Crystal record: ScZr4TiGe4 (P4/m)

ScZr4TiGe4 was derived from ScZr4TiSi4 (P4/m; itself a constructed crystal) by replacing Si by Ge.

How was it computed?
The geometry is from r2SCAN (500 eV cutoff) under symmetry constraints. Values from the hybrid HISS+SOC, PBEsol and the machine-learned potential PET-OMat-S follow a separate relaxation.

Computing times, on virtual CPUs of a shared AMD EPYC server
Method | k-points | One run
r2SCAN | 5×5×9 | 66 s on 1 CPU
PBEsol | 5×5×9 | 42 s on 1 CPU
r2SCAN+SOC | 5×5×9 | 72 s on 2 CPUs
HISS+SOC | 5×5×9 | 3.9 min on 16 CPUs
PET-OMat-S | n/a | under 1 s on 1 CPU
One run is the wall time to compute the 10-atom cell from scratch, at fixed geometry with those k-points, plus any analysis of its bands, orbitals and charges, which differs between methods.

HISS+SOC tends to make a metal's bands too wide and its moments too large, so a GGA is often nearer to measurement. HISS is a doubly range-separated hybrid on PBE, with exact exchange only at middle range. The density of states is a broadened average over interpolated bands, and can be 20% or more from the value at the Fermi level itself.

Where are the atoms?
The crystal is tetragonal, P4/m (No. 83), with a = 7.075 Å, c = 3.799 Å. Its sites are Ge 4j (0.370, 0.133, 0); Sc 1a (0, 0, 0); Ti 1c (1/2, 1/2, 0); Zr 4k (0.176, 0.337, 1/2).

What is known of its stability?
At 0 K, PBEsol finds no imaginary vibration at the zone centre.

What does the calculation predict?
Property | r2SCAN | HISS+SOC | PBEsol | PET-OMat-S
Formation energy (eV/atom) | −0.860 | n/a | −0.862 | −0.788
Volume per atom (Å³) | 19.02 | 18.72 | 18.48 | 19.15
Bulk modulus (GPa) | 127 | n/a | 129 | 115
Density of states at E_F (states/eV per atom) | 0.85 | 0.54 | 0.96 | n/a
Shear modulus (GPa) | 82 | n/a | 82 | 67
Debye temperature from elasticity (K) | 438 | n/a | 436 | 398
Highest phonon at Γ (cm⁻¹) | n/a | n/a | 267 | 261

It has no band gap in r2SCAN, and the states at the Fermi level are mainly Zr d and Ti d. It has none in HISS+SOC either.